Relaxed structures from a DFT study of the etch step (*C)3SiH + NF2(g) → (*C)3Si• + NHF2(g) (NF2• taking H) on 4H-SiC(0001), with one H on each top Si atom

They can include metastable forms, forms that only their symmetry keeps from distorting, and reference structures, such as a clean host or a free molecule. Many lattices were held, and may come from another functional. Learned potentials proposed many of the starting structures, and made any amorphous part.

A slab (48 C, 2 F, 24 H, 1 N and 48 Si atoms, net moment 1 μB), relaxed in r2SCAN+rVV10 with the first 36 atoms held:
123
Lattice="10.6518 0 0 -5.3259 9.2248 0 0 0 27.5" pbc="T T F"
H 0 0 6
H 5.326 0 6
H 2.663 1.537 6
H 7.989 1.537 6
H 0 3.075 6
H 5.326 3.075 6
H -2.663 4.612 6
H 2.663 4.612 6
H 0 6.15 6
H 5.326 6.15 6
H -2.663 7.687 6
H 2.663 7.687 6
C 0 0 7.098
C 5.326 0 7.098
C 2.663 1.537 7.098
C 7.989 1.537 7.098
C 0 3.075 7.098
C 5.326 3.075 7.098
C -2.663 4.612 7.098
C 2.663 4.612 7.098
C 0 6.15 7.098
C 5.326 6.15 7.098
C -2.663 7.687 7.098
C 2.663 7.687 7.098
Si 3.551 0 7.729
Si 8.877 0 7.729
Si 0.888 1.537 7.729
Si 6.214 1.537 7.729
Si -1.775 3.075 7.729
Si 3.551 3.075 7.729
Si 0.888 4.612 7.729
Si 6.213 4.612 7.729
Si -1.775 6.15 7.729
Si 3.551 6.15 7.729
Si -4.438 7.687 7.729
Si 0.888 7.687 7.729
C 3.551 0 9.615
C 8.877 0 9.615
C 0.888 1.537 9.615
C 6.214 1.537 9.615
C -1.775 3.075 9.615
C 3.551 3.075 9.615
C 0.888 4.612 9.615
C 6.214 4.612 9.615
C -1.775 6.15 9.615
C 3.551 6.15 9.615
C -4.438 7.687 9.615
C 0.888 7.687 9.615
Si 0 0 10.244
Si 5.326 0 10.244
Si 2.663 1.537 10.244
Si 7.989 1.537 10.243
Si 0 3.075 10.243
Si 5.326 3.075 10.243
Si -2.663 4.612 10.243
Si 2.663 4.612 10.244
Si 5.326 6.15 10.243
Si 0 6.15 10.243
Si -2.663 7.687 10.243
Si 2.663 7.687 10.244
C 0 0 12.126
C 5.326 0 12.126
C 2.663 1.537 12.126
C 7.989 1.537 12.125
C 0.001 3.075 12.125
C 5.326 3.075 12.125
C -2.663 4.612 12.125
C 2.663 4.612 12.126
C 5.326 6.15 12.125
C 0 6.15 12.125
C -2.663 7.688 12.125
C 2.663 7.687 12.125
Si 1.776 0 12.76
Si 7.102 0 12.761
Si -0.887 1.537 12.761
Si 4.439 1.538 12.761
Si 1.776 3.075 12.761
Si 7.101 3.074 12.759
Si -0.887 4.612 12.759
Si 4.439 4.612 12.76
Si -3.55 6.15 12.759
Si 1.776 6.15 12.761
Si -0.888 7.687 12.76
Si 4.439 7.688 12.76
C 7.102 3.075 14.649
C -0.887 4.613 14.648
C -3.55 6.15 14.649
C 4.439 7.688 14.65
C 1.776 0 14.653
C 7.102 0 14.653
C -0.887 1.538 14.653
C 4.439 1.538 14.652
C 1.775 3.075 14.653
C 4.439 4.612 14.652
C 1.776 6.15 14.652
C -0.888 7.687 14.652
Si 0 -0.001 15.27
Si 5.325 0 15.271
Si 2.664 1.537 15.27
Si 7.989 1.538 15.269
Si 0 3.076 15.269
Si 5.327 3.075 15.269
Si -2.662 4.612 15.263
Si 2.664 4.612 15.27
Si 0 6.15 15.268
Si 5.327 6.151 15.269
Si -2.663 7.686 15.27
Si 2.665 7.687 15.27
H 5.325 0.001 16.76
H 2.664 1.537 16.76
H 7.988 1.542 16.76
H -0.004 3.08 16.759
H 5.329 3.076 16.759
H -2.657 4.606 16.751
H 2.664 4.613 16.76
H -0.004 6.147 16.759
H 5.326 6.153 16.757
H -2.663 7.683 16.76
H 2.667 7.685 16.76
H 5.326 9.221 16.76
F 6.314 4.857 19.08
F -2.527 5.969 19.217
N 7.587 4.766 19.547

A slab (48 C, 2 F, 24 H, 1 N and 48 Si atoms, net moment 1 μB), relaxed in r2SCAN+rVV10 with the first 36 atoms held:
123
Lattice="10.6518 0 0 -5.3259 9.2248 0 0 0 27.5" pbc="T T F"
H 0 0 6
H 5.326 0 6
H 2.663 1.537 6
H 7.989 1.537 6
H 0 3.075 6
H 5.326 3.075 6
H -2.663 4.612 6
H 2.663 4.612 6
H 0 6.15 6
H 5.326 6.15 6
H -2.663 7.687 6
H 2.663 7.687 6
C 0 0 7.098
C 5.326 0 7.098
C 2.663 1.537 7.098
C 7.989 1.537 7.098
C 0 3.075 7.098
C 5.326 3.075 7.098
C -2.663 4.612 7.098
C 2.663 4.612 7.098
C 0 6.15 7.098
C 5.326 6.15 7.098
C -2.663 7.687 7.098
C 2.663 7.687 7.098
Si 3.551 0 7.729
Si 8.877 0 7.729
Si 0.888 1.537 7.729
Si 6.214 1.537 7.729
Si -1.775 3.075 7.729
Si 3.551 3.075 7.729
Si 0.888 4.612 7.729
Si 6.213 4.612 7.729
Si -1.775 6.15 7.729
Si 3.551 6.15 7.729
Si -4.438 7.687 7.729
Si 0.888 7.687 7.729
C 3.551 0 9.615
C 8.877 0 9.615
C 0.888 1.537 9.615
C 6.214 1.538 9.615
C -1.775 3.075 9.615
C 3.55 3.075 9.615
C 0.888 4.612 9.615
C 6.213 4.612 9.615
C -1.775 6.15 9.615
C 3.55 6.15 9.615
C -4.438 7.687 9.615
C 0.888 7.688 9.615
Si 0 0 10.244
Si 5.326 0 10.245
Si 2.663 1.537 10.244
Si 7.989 1.537 10.243
Si 0 3.074 10.242
Si 5.325 3.075 10.243
Si -2.663 4.612 10.242
Si 2.663 4.612 10.245
Si 5.326 6.15 10.243
Si 0 6.151 10.243
Si -2.663 7.687 10.243
Si 2.663 7.687 10.244
C 0 -0.001 12.126
C 5.326 0 12.127
C 2.663 1.537 12.126
C 7.99 1.536 12.125
C 0 3.073 12.125
C 5.324 3.076 12.125
C -2.663 4.612 12.125
C 2.662 4.612 12.127
C 5.325 6.149 12.126
C 0 6.152 12.125
C -2.662 7.688 12.126
C 2.663 7.687 12.126
Si 1.776 0 12.762
Si 7.101 -0.001 12.762
Si -0.887 1.536 12.761
Si 4.438 1.537 12.762
Si 1.776 3.074 12.762
Si 7.1 3.072 12.753
Si -0.885 4.613 12.753
Si 4.438 4.612 12.762
Si -3.552 6.152 12.756
Si 1.776 6.15 12.762
Si -0.887 7.688 12.762
Si 4.438 7.687 12.762
C 7.096 3.067 14.648
C -0.878 4.612 14.648
C 1.775 0 14.652
C 7.102 -0.001 14.654
C -0.888 1.537 14.652
C 4.438 1.537 14.652
C 1.776 3.074 14.653
C 4.438 4.612 14.653
C -3.554 6.156 14.654
C 1.776 6.15 14.652
C -0.887 7.687 14.653
C 4.438 7.687 14.652
Si -2.661 4.61 15.223
Si 5.326 0 15.273
Si 2.663 1.536 15.272
Si 7.99 1.534 15.271
Si 0.002 3.072 15.27
Si 5.321 3.074 15.274
Si 2.663 4.612 15.273
Si 0.003 6.153 15.274
Si 5.322 6.15 15.277
Si -2.661 7.691 15.277
Si 2.664 7.687 15.272
Si -5.325 9.223 15.272
H 0 0.001 16.761
H 5.326 0 16.762
H 2.663 1.536 16.761
H 7.989 1.546 16.761
H -0.007 3.079 16.761
H 5.329 3.072 16.762
H 2.663 4.613 16.762
H 0 6.145 16.762
H 5.324 6.152 16.765
H -2.664 7.692 16.764
H 2.664 7.687 16.761
H -2.492 4.356 17.694
N -2.575 4.498 18.733
F 6.682 4.659 18.819
F -2.1 5.819 18.81

A slab (48 C, 2 F, 24 H, 1 N and 48 Si atoms, net moment 1 μB), relaxed in r2SCAN+rVV10 with the first 36 atoms held:
123
Lattice="10.6518 0 0 -5.3259 9.2248 0 0 0 27.5" pbc="T T F"
H 0 0 6
H 5.326 0 6
H 2.663 1.537 6
H 7.989 1.537 6
H 0 3.075 6
H 5.326 3.075 6
H -2.663 4.612 6
H 2.663 4.612 6
H 0 6.15 6
H 5.326 6.15 6
H -2.663 7.687 6
H 2.663 7.687 6
C 0 0 7.098
C 5.326 0 7.098
C 2.663 1.537 7.098
C 7.989 1.537 7.098
C 0 3.075 7.098
C 5.326 3.075 7.098
C -2.663 4.612 7.098
C 2.663 4.612 7.098
C 0 6.15 7.098
C 5.326 6.15 7.098
C -2.663 7.687 7.098
C 2.663 7.687 7.098
Si 3.551 0 7.729
Si 8.877 0 7.729
Si 0.888 1.537 7.729
Si 6.214 1.537 7.729
Si -1.775 3.075 7.729
Si 3.551 3.075 7.729
Si 0.888 4.612 7.729
Si 6.213 4.612 7.729
Si -1.775 6.15 7.729
Si 3.551 6.15 7.729
Si -4.438 7.687 7.729
Si 0.888 7.687 7.729
C 3.551 0 9.615
C 8.877 0 9.615
C 0.888 1.537 9.615
C 6.214 1.537 9.615
C -1.775 3.075 9.615
C 3.551 3.075 9.615
C 0.888 4.612 9.615
C 6.213 4.612 9.615
C -1.775 6.15 9.615
C 3.551 6.15 9.615
C -4.438 7.687 9.615
C 0.888 7.687 9.615
Si 0 0 10.244
Si 5.326 0 10.244
Si 2.663 1.537 10.244
Si 7.989 1.537 10.243
Si 0 3.075 10.243
Si 5.326 3.075 10.243
Si -2.663 4.612 10.243
Si 2.663 4.612 10.244
Si 0 6.15 10.243
Si 5.326 6.15 10.243
Si -2.663 7.687 10.243
Si 2.663 7.687 10.244
C 0 -0.001 12.126
C 5.326 0 12.126
C 2.663 1.537 12.126
C 7.989 1.537 12.125
C 0 3.074 12.125
C 5.326 3.074 12.125
C -2.663 4.612 12.125
C 2.663 4.612 12.126
C 0 6.149 12.125
C 5.326 6.149 12.125
C -2.663 7.687 12.125
C 2.663 7.687 12.126
Si 1.775 -0.001 12.761
Si 7.101 -0.001 12.761
Si -0.888 1.537 12.761
Si 4.438 1.537 12.761
Si 1.775 3.074 12.761
Si 7.101 3.074 12.759
Si -0.887 4.612 12.759
Si 4.438 4.612 12.76
Si -3.551 6.15 12.759
Si 1.775 6.149 12.76
Si -0.888 7.687 12.76
Si 4.438 7.687 12.761
C 7.101 3.074 14.649
C -3.551 6.149 14.649
C 1.775 -0.001 14.652
C 7.101 -0.001 14.652
C -0.888 1.537 14.652
C 4.438 1.537 14.652
C 1.775 3.074 14.652
C -0.887 4.612 14.65
C 4.438 4.612 14.652
C 1.776 6.149 14.652
C -0.888 7.687 14.651
C 4.438 7.686 14.652
Si 0 -0.001 15.27
Si 2.663 1.537 15.27
Si 7.989 1.537 15.269
Si 0 3.074 15.27
Si 5.326 3.074 15.269
Si 2.663 4.612 15.27
Si 7.988 4.611 15.264
Si 0 6.149 15.268
Si 5.327 6.149 15.269
Si -2.663 7.686 15.268
Si 2.663 7.686 15.27
Si 0 9.224 15.27
H 0 -0.001 16.76
H 2.663 1.537 16.76
H 7.988 1.54 16.759
H -0.001 3.076 16.76
H 5.329 3.075 16.759
H 2.662 4.612 16.76
H 7.983 4.609 16.752
H 0.001 6.149 16.757
H 5.33 6.149 16.76
H -2.663 7.683 16.759
H 2.663 7.686 16.76
H -0.001 9.222 16.76
F -1.204 4.728 19.104
N -1.681 5.998 19.166
F -3.022 5.822 19.276

A slab (48 C, 2 F, 24 H, 1 N and 48 Si atoms, net moment 1 μB), relaxed in r2SCAN+rVV10 with the first 36 atoms held:
123
Lattice="10.6518 0 0 -5.3259 9.2248 0 0 0 27.5" pbc="T T F"
H 0 0 6
H 5.326 0 6
H 2.663 1.537 6
H 7.989 1.537 6
H 0 3.075 6
H 5.326 3.075 6
H -2.663 4.612 6
H 2.663 4.612 6
H 0 6.15 6
H 5.326 6.15 6
H -2.663 7.687 6
H 2.663 7.687 6
C 0 0 7.098
C 5.326 0 7.098
C 2.663 1.537 7.098
C 7.989 1.537 7.098
C 0 3.075 7.098
C 5.326 3.075 7.098
C -2.663 4.612 7.098
C 2.663 4.612 7.098
C 0 6.15 7.098
C 5.326 6.15 7.098
C -2.663 7.687 7.098
C 2.663 7.687 7.098
Si 3.551 0 7.729
Si 8.877 0 7.729
Si 0.888 1.537 7.729
Si 6.214 1.537 7.729
Si -1.775 3.075 7.729
Si 3.551 3.075 7.729
Si 0.888 4.612 7.729
Si 6.213 4.612 7.729
Si -1.775 6.15 7.729
Si 3.551 6.15 7.729
Si -4.438 7.687 7.729
Si 0.888 7.687 7.729
C 3.551 0 9.615
C 8.876 0 9.615
C 0.888 1.537 9.615
C 6.214 1.537 9.615
C -1.775 3.075 9.615
C 3.55 3.075 9.615
C 0.888 4.612 9.615
C 6.213 4.612 9.615
C -1.775 6.15 9.615
C 3.55 6.15 9.615
C -4.438 7.687 9.615
C 0.888 7.687 9.615
Si 0 0 10.244
Si 5.326 0 10.244
Si 2.663 1.537 10.243
Si 7.989 1.537 10.243
Si 0 3.075 10.243
Si 5.326 3.075 10.243
Si -2.663 4.612 10.243
Si 2.663 4.612 10.244
Si 0 6.15 10.243
Si 5.326 6.15 10.243
Si -2.663 7.687 10.243
Si 2.663 7.687 10.244
C 0 0 12.126
C 5.326 0 12.126
C 2.663 1.537 12.126
C 7.989 1.537 12.126
C 0 3.074 12.126
C 5.326 3.074 12.125
C -2.663 4.612 12.125
C 2.663 4.612 12.126
C 0 6.15 12.125
C 5.325 6.15 12.125
C -2.663 7.687 12.125
C 2.663 7.687 12.126
Si 1.775 0 12.76
Si 7.101 0 12.761
Si -0.888 1.537 12.761
Si 4.438 1.537 12.76
Si 1.775 3.075 12.761
Si 7.101 3.074 12.759
Si -0.887 4.612 12.759
Si 4.438 4.612 12.76
Si -3.551 6.15 12.759
Si 1.775 6.149 12.761
Si -0.888 7.687 12.76
Si 4.438 7.687 12.76
C 1.775 0 14.651
C 7.101 0 14.652
C -0.888 1.537 14.653
C 4.438 1.537 14.651
C 1.775 3.075 14.652
C 7.101 3.074 14.65
C -0.888 4.612 14.65
C 4.438 4.612 14.651
C -3.551 6.15 14.651
C 1.775 6.149 14.653
C -0.888 7.687 14.651
C 4.438 7.687 14.651
Si 0 -0.001 15.27
Si 5.325 0 15.27
Si 2.663 1.537 15.269
Si 7.988 1.538 15.269
Si -0.001 3.075 15.269
Si 5.325 3.074 15.268
Si -2.663 4.612 15.263
Si 2.663 4.612 15.27
Si -0.001 6.149 15.269
Si 5.325 6.149 15.269
Si -2.663 7.687 15.268
Si 2.663 7.687 15.27
H 5.325 -0.001 16.759
H 2.663 1.536 16.759
H 7.987 1.54 16.76
H -0.002 3.076 16.759
H 5.324 3.071 16.757
H -2.659 4.611 16.753
H 2.665 4.612 16.76
H -0.003 6.148 16.759
H 5.323 6.15 16.757
H -2.661 7.688 16.758
H 2.664 7.687 16.76
H -5.325 9.223 16.76
F 6.126 4.465 19.047
F -3.61 6.385 19.076
N 7.286 5.085 19.386

A slab (48 C, 2 F, 24 H, 1 N and 48 Si atoms, net moment 1 μB), relaxed in r2SCAN+rVV10 with the first 36 atoms held:
123
Lattice="10.6518 0 0 -5.3259 9.2248 0 0 0 27.5" pbc="T T F"
H 0 0 6
H 5.326 0 6
H 2.663 1.537 6
H 7.989 1.537 6
H 0 3.075 6
H 5.326 3.075 6
H -2.663 4.612 6
H 2.663 4.612 6
H 0 6.15 6
H 5.326 6.15 6
H -2.663 7.687 6
H 2.663 7.687 6
C 0 0 7.098
C 5.326 0 7.098
C 2.663 1.537 7.098
C 7.989 1.537 7.098
C 0 3.075 7.098
C 5.326 3.075 7.098
C -2.663 4.612 7.098
C 2.663 4.612 7.098
C 0 6.15 7.098
C 5.326 6.15 7.098
C -2.663 7.687 7.098
C 2.663 7.687 7.098
Si 3.551 0 7.729
Si 8.877 0 7.729
Si 0.888 1.537 7.729
Si 6.214 1.537 7.729
Si -1.775 3.075 7.729
Si 3.551 3.075 7.729
Si 0.888 4.612 7.729
Si 6.213 4.612 7.729
Si -1.775 6.15 7.729
Si 3.551 6.15 7.729
Si -4.438 7.687 7.729
Si 0.888 7.687 7.729
C 3.551 0 9.615
C 8.877 0 9.615
C 0.888 1.537 9.615
C 6.214 1.537 9.615
C -1.775 3.075 9.615
C 3.551 3.075 9.615
C 0.888 4.612 9.615
C 6.214 4.612 9.615
C -1.775 6.15 9.615
C 3.551 6.15 9.615
C -4.438 7.687 9.615
C 0.888 7.687 9.615
Si 0 0 10.244
Si 5.326 0 10.244
Si 2.663 1.537 10.244
Si 7.989 1.537 10.243
Si 0 3.075 10.243
Si 5.326 3.075 10.243
Si -2.663 4.612 10.243
Si 2.663 4.612 10.244
Si 0 6.15 10.243
Si 5.326 6.15 10.243
Si -2.663 7.687 10.243
Si 2.663 7.687 10.244
C 0 0 12.126
C 5.326 0 12.126
C 2.663 1.537 12.126
C 7.989 1.537 12.125
C 0 3.075 12.125
C 5.326 3.075 12.125
C -2.663 4.612 12.125
C 2.663 4.612 12.126
C 0 6.15 12.125
C 5.326 6.15 12.125
C -2.663 7.687 12.126
C 2.663 7.687 12.126
Si 1.776 0 12.761
Si 7.102 0 12.761
Si -0.887 1.537 12.76
Si 4.439 1.537 12.761
Si 1.776 3.075 12.76
Si 7.101 3.074 12.759
Si -0.887 4.612 12.759
Si 4.439 4.612 12.76
Si -3.551 6.15 12.759
Si 1.775 6.15 12.761
Si -0.887 7.687 12.761
Si 4.439 7.687 12.761
C 7.101 3.074 14.65
C -3.55 6.15 14.65
C 1.776 -0.001 14.653
C 7.102 0 14.652
C -0.887 1.537 14.651
C 4.439 1.537 14.652
C 1.776 3.075 14.652
C -0.887 4.612 14.65
C 4.439 4.612 14.652
C 1.775 6.149 14.653
C -0.887 7.687 14.653
C 4.439 7.687 14.652
Si 0 0 15.27
Si 5.326 0 15.27
Si 2.663 1.537 15.27
Si 7.99 1.538 15.269
Si 0 3.074 15.268
Si 5.327 3.074 15.269
Si -2.663 4.612 15.263
Si 2.663 4.612 15.27
Si 0 6.149 15.27
Si 5.327 6.149 15.269
Si -2.663 7.686 15.269
Si 2.663 7.687 15.27
H -0.002 0.002 16.76
H 5.327 0 16.76
H 2.663 1.538 16.76
H 7.991 1.54 16.759
H -0.001 3.075 16.758
H 5.33 3.075 16.76
H 2.664 4.612 16.76
H 7.985 4.613 16.751
H -0.002 6.146 16.76
H 5.329 6.149 16.759
H -2.663 7.683 16.76
H 2.663 7.687 16.76
F 7.727 3.144 19.223
N -1.652 3.621 19.219
F -1.822 4.958 19.381
